Relaxed crystal structures

Li5MoBr8 (Cmmm), relaxed in r2SCAN+U:
{"group": "Cmmm", "cell": {"a": 7.788, "b": 10.944, "c": 7.785}, "sites": [["Li", "2a", 0, 0, 0], ["Li", "8m", 0.25, 0.25, 0.2311], ["Mo", "2d", 0, 0, 0.5], ["Br", "4i", 0, 0.2483, 0], ["Br", "4j", 0, 0.2406, 0.5], ["Br", "8o", 0.2382, 0, 0.2603]]}

Li4CrCl6F (R3), relaxed in r2SCAN+U:
{"group": "R3", "cell": {"a": 7.048, "c": 17.221}, "sites": [["Cr", "3a", 0, 0, 0], ["F", "3a", 0, 0, 0.2522], ["Li", "3a", 0, 0, 0.3599], ["Li", "9b", 0.2014, 0.9247, 0.2162], ["Cl", "9b", 0.2181, 0.9077, 0.0781], ["Cl", "9b", 0.3097, 0.2064, 0.9196]]}

Li4CrCl6F (R3m), relaxed in r2SCAN+U:
{"group": "R3m", "cell": {"a": 7.074, "c": 16.924}, "sites": [["Cr", "3a", 0, 0, 0], ["F", "3a", 0, 0, 0.2395], ["Li", "3a", 0, 0, 0.3485], ["Li", "9b", 0.8614, 0.1386, 0.1895], ["Cl", "9b", 0.1564, 0.8436, 0.0839], ["Cl", "9b", 0.8441, 0.1559, 0.9206]]}

Li4CrSbO6 (C2), relaxed in r2SCAN+U:
{"group": "C2", "cell": {"a": 5.131, "b": 8.875, "c": 5.121, "beta": 109.59}, "sites": [["Li", "2a", 0, 0, 0], ["Li", "2a", 0, 0.3186, 0], ["Li", "2a", 0, 0.6728, 0], ["Li", "2b", 0, 0.1613, 0.5], ["Cr", "2b", 0, 0.8293, 0.5], ["Sb", "2b", 0, 0.4952, 0.5], ["O", "4c", 0.2235, 0.661, 0.7329], ["O", "4c", 0.2455, 0.4857, 0.272], ["O", "4c", 0.2475, 0.8391, 0.2695]]}

Li5NiMn2O8 (C2/m), relaxed in r2SCAN+U:
{"group": "C2/m", "cell": {"a": 9.967, "b": 5.638, "c": 5.701, "beta": 124.48}, "sites": [["Li", "2a", 0, 0, 0], ["Li", "2b", 0, 0.5, 0], ["Li", "2c", 0, 0, 0.5], ["Li", "4e", 0.25, 0.25, 0], ["Ni", "2d", 0, 0.5, 0.5], ["Mn", "4f", 0.25, 0.25, 0.5], ["O", "4i", 0.2421, 0, 0.2636], ["O", "4i", 0.2501, 0, 0.7266], ["O", "8j", 0.0191, 0.2631, 0.2838]]}
